Relaxed structures: Fm-3m Au(110) on I4mm Pb2ZrTiO6(100) [perovskite (110)]

4 cells of Au(110) on 1 of Pb2ZrTiO6(100), with [1-10] along [010]; the film is strained by +0.8% and −2.3% in the plane and +1.1% along its normal. The learned potential PET-MAD placed the film on the substrate, for up to three pairs of terminations. DFT then relaxed up to 6 Å on each side of the interface, with the rest of the substrate held and the rest of the film rigid, and the same atoms of each slab alone.

The interface (Au32O42Pb14Ti7Zr7), relaxed in r2SCAN+rVV10:
102
Lattice="5.683 0 0 0 8.287 0 0 0 44.8" pbc="T T F"
O 4.354 2.398 6.779
O 1.814 6.647 6.819
Pb 3.121 4.222 7.502
Pb 2.779 0.2 7.779
O 5.481 4.531 7.911
O 0.293 0.46 8.01
Ti 5.592 2.329 8.046
Zr 0.247 6.495 7.954
O 1.728 2.713 8.895
O 4.044 6.805 9.157
O 4.578 2.457 9.538
O 1.276 6.538 9.593
O 2.655 0.429 10.614
Zr 2.811 2.402 10.646
Ti 2.923 6.496 10.643
O 3.03 4.661 10.719
Pb 0.16 0.108 10.791
Pb 5.585 4.305 10.843
O 1.462 6.78 12.095
O 4.221 6.78 12.095
O 1.379 2.637 12.178
O 4.304 2.637 12.178
Pb 2.841 0.069 13.557
O 0 0.53 13.557
Ti 0 2.364 13.557
Pb 2.841 4.212 13.557
O 0 4.537 13.557
Zr 0 6.49 13.557
O 1.379 2.637 14.936
O 4.304 2.637 14.936
O 1.462 6.78 15.019
O 4.221 6.78 15.019
Pb 0 0.069 16.399
O 2.841 0.393 16.399
Zr 2.841 2.346 16.399
Pb 0 4.212 16.399
O 2.841 4.674 16.399
Ti 2.841 6.507 16.399
O 1.462 6.78 17.778
O 4.221 6.78 17.778
O 1.379 2.637 17.861
O 4.304 2.637 17.861
Pb 2.841 0.069 19.24
O 0 0.53 19.24
Ti 0 2.364 19.24
Pb 2.841 4.212 19.24
O 0 4.537 19.24
Zr 0 6.49 19.24
O 1.379 2.637 20.619
O 4.304 2.637 20.619
O 4.088 6.761 20.574
O 1.377 6.764 20.796
Pb 0.119 4.355 21.926
Pb 5.595 0.103 22.041
Zr 2.86 2.4 22.12
O 2.666 4.65 22.073
Ti 2.82 6.485 22.135
O 3.004 0.42 22.214
O 4.483 6.513 23.146
O 1.024 2.405 23.2
O 1.641 6.791 23.632
O 3.874 2.7 23.924
O 5.337 0.459 24.716
Ti 0.006 2.335 24.676
Zr 5.566 6.448 24.828
O 0.13 4.47 24.869
Pb 2.865 0.25 24.957
Pb 2.71 4.23 25.428
O 3.798 6.517 25.776
O 1.347 2.281 25.907
Au 1.028 6.933 27.724
Au 0.967 2.8 27.944
Au 3.852 2.798 27.882
Au 3.882 6.982 27.878
Au 2.423 0.703 29.182
Au 5.266 0.701 29.199
Au 2.425 4.886 29.162
Au 5.278 4.888 29.177
Au 0.979 2.79 30.702
Au 3.819 2.797 30.748
Au 0.996 6.936 30.704
Au 3.837 6.925 30.681
Au 2.402 0.713 32.148
Au 2.401 4.87 32.146
Au 5.246 0.712 32.155
Au 5.247 4.869 32.15
Au 0.986 2.787 33.625
Au 3.827 2.787 33.625
Au 0.986 6.93 33.625
Au 3.827 6.93 33.625
Au 2.413 0.713 35.053
Au 5.254 0.713 35.053
Au 2.413 4.856 35.053
Au 5.254 4.856 35.053
Au 0.993 2.782 36.644
Au 3.834 2.782 36.644
Au 0.993 6.926 36.644
Au 3.834 6.926 36.644
Au 2.416 0.711 37.925
Au 5.257 0.711 37.925
Au 2.416 4.854 37.925
Au 5.257 4.854 37.925

The strained slab of Fm-3m Au(110) alone (Au32), relaxed in r2SCAN+rVV10:
32
Lattice="5.683 0 0 0 8.287 0 0 0 24" pbc="T T F"
Au 0.983 2.772 6.949
Au 3.825 2.772 6.949
Au 0.983 6.916 6.949
Au 3.825 6.916 6.949
Au 2.401 0.7 8.235
Au 5.243 0.7 8.235
Au 2.401 4.844 8.235
Au 5.243 4.844 8.235
Au 0.979 2.772 9.821
Au 3.82 2.772 9.821
Au 0.979 6.916 9.821
Au 3.82 6.916 9.821
Au 2.398 0.701 11.249
Au 5.24 0.701 11.249
Au 2.398 4.845 11.249
Au 5.24 4.845 11.249
Au 0.976 2.773 12.751
Au 3.817 2.773 12.751
Au 0.976 6.917 12.751
Au 3.817 6.917 12.751
Au 2.403 0.699 14.179
Au 5.245 0.699 14.179
Au 2.403 4.843 14.179
Au 5.245 4.843 14.179
Au 0.983 2.768 15.77
Au 3.825 2.768 15.77
Au 0.983 6.912 15.77
Au 3.825 6.912 15.77
Au 2.406 0.697 17.051
Au 5.248 0.697 17.051
Au 2.406 4.84 17.051
Au 5.248 4.84 17.051
